Relaxed structures: Fd-3m C(110) on C2/m BiSe2(100)

6 cells of C(110) on 1 of BiSe2(100), with [1-1-2] along [010]; the film is strained by −1.5% and −4.5% in the plane and +0.5% along its normal. The learned potential PET-MAD placed the film on the substrate, for up to three pairs of terminations. DFT then relaxed up to 6 Å on each side of the interface, with the rest of the substrate held and the rest of the film rigid, and the same atoms of each slab alone.

The strained slab of Fd-3m C(110) alone (C132H12), relaxed in r2SCAN+rVV10:
144
Lattice="4.1622 0 0 0 12.1382 0 0 0 26.88" pbc="T T F"
C 3.24 0.154 6.75
C 1.986 5.613 6.749
C 3.244 6.222 6.747
C 3.373 7.635 6.747
C 0.466 8.246 6.745
C 0.6 9.658 6.748
C 1.857 10.266 6.749
C 3.37 1.567 6.752
C 0.464 2.18 6.75
C 0.6 3.592 6.75
C 1.858 4.2 6.75
C 1.985 11.679 6.751
C 1.206 0.116 7.858
C 1.239 1.597 7.856
C 2.589 2.142 7.858
C 2.632 3.621 7.859
C 3.98 4.167 7.854
C 4.021 5.646 7.854
C 1.208 6.192 7.853
C 1.244 7.672 7.852
C 2.597 8.21 7.854
C 2.635 9.69 7.856
C 3.987 10.232 7.856
C 4.017 11.714 7.855
C 3.305 1.612 9.148
C 0.528 3.639 9.146
C 1.916 5.662 9.146
C 3.308 6.165 9.149
C 3.305 7.68 9.149
C 0.534 8.188 9.15
C 1.922 10.214 9.149
C 3.309 0.098 9.151
C 0.532 2.124 9.151
C 1.918 4.147 9.151
C 0.533 9.703 9.151
C 1.92 11.727 9.15
C 1.231 0.099 10.413
C 1.225 1.615 10.413
C 2.618 2.122 10.413
C 2.613 3.638 10.413
C 4.005 4.145 10.413
C 4 5.661 10.413
C 1.231 6.168 10.413
C 1.225 7.684 10.413
C 2.618 8.191 10.413
C 2.613 9.707 10.413
C 4.005 10.214 10.413
C 4 11.73 10.413
C 3.312 0.099 11.678
C 3.306 1.615 11.678
C 0.537 2.122 11.678
C 0.531 3.638 11.678
C 1.924 4.145 11.678
C 1.919 5.661 11.678
C 3.312 6.168 11.678
C 3.306 7.684 11.678
C 0.537 8.191 11.678
C 0.531 9.707 11.678
C 1.924 10.214 11.678
C 1.919 11.73 11.678
C 1.231 0.099 12.942
C 1.225 1.615 12.942
C 2.618 2.122 12.942
C 2.613 3.638 12.942
C 4.005 4.145 12.942
C 4 5.661 12.942
C 1.231 6.168 12.942
C 1.225 7.684 12.942
C 2.618 8.191 12.942
C 2.613 9.707 12.942
C 4.005 10.214 12.942
C 4 11.73 12.942
C 3.312 0.099 14.207
C 3.306 1.615 14.207
C 0.537 2.122 14.207
C 0.531 3.638 14.207
C 1.924 4.145 14.207
C 1.919 5.661 14.207
C 3.312 6.168 14.207
C 3.306 7.684 14.207
C 0.537 8.191 14.207
C 0.531 9.707 14.207
C 1.924 10.214 14.207
C 1.919 11.73 14.207
C 1.231 0.099 15.472
C 1.225 1.615 15.471
C 2.618 2.122 15.472
C 2.613 3.638 15.471
C 4.005 4.145 15.472
C 4 5.661 15.471
C 1.231 6.168 15.472
C 1.225 7.684 15.471
C 2.618 8.191 15.472
C 2.613 9.707 15.471
C 4.005 10.214 15.472
C 4 11.73 15.471
C 3.312 0.099 16.732
C 3.306 1.615 16.732
C 0.537 2.122 16.732
C 0.532 3.639 16.732
C 1.925 4.145 16.732
C 1.919 5.662 16.732
C 3.312 6.168 16.732
C 3.306 7.684 16.732
C 0.537 8.191 16.732
C 0.532 9.708 16.732
C 1.925 10.214 16.732
C 1.919 11.731 16.732
C 1.231 0.1 17.994
C 1.226 1.615 17.994
C 2.618 2.124 17.994
C 2.614 3.638 17.994
C 4.005 4.146 17.994
C 4.001 5.661 17.994
C 1.231 6.17 17.994
C 1.226 7.684 17.994
C 2.618 8.193 17.994
C 2.614 9.707 17.994
C 4.005 10.216 17.994
C 4.001 11.73 17.994
C 3.307 0.109 19.239
C 3.313 1.606 19.239
C 0.532 2.132 19.239
C 0.539 3.629 19.239
C 1.919 4.155 19.239
C 1.926 5.652 19.239
C 3.307 6.178 19.239
C 3.313 7.675 19.239
C 0.532 8.201 19.239
C 0.539 9.698 19.239
C 1.919 10.224 19.239
C 1.926 11.721 19.239
H 1.038 1.788 20.138
H 2.813 1.953 20.14
H 2.425 3.811 20.138
H 0.038 3.976 20.14
H 3.812 5.834 20.138
H 1.425 5.999 20.14
H 1.038 7.857 20.138
H 2.813 8.022 20.14
H 2.425 9.88 20.138
H 0.038 10.046 20.14
H 3.812 11.903 20.138
H 1.425 12.069 20.14
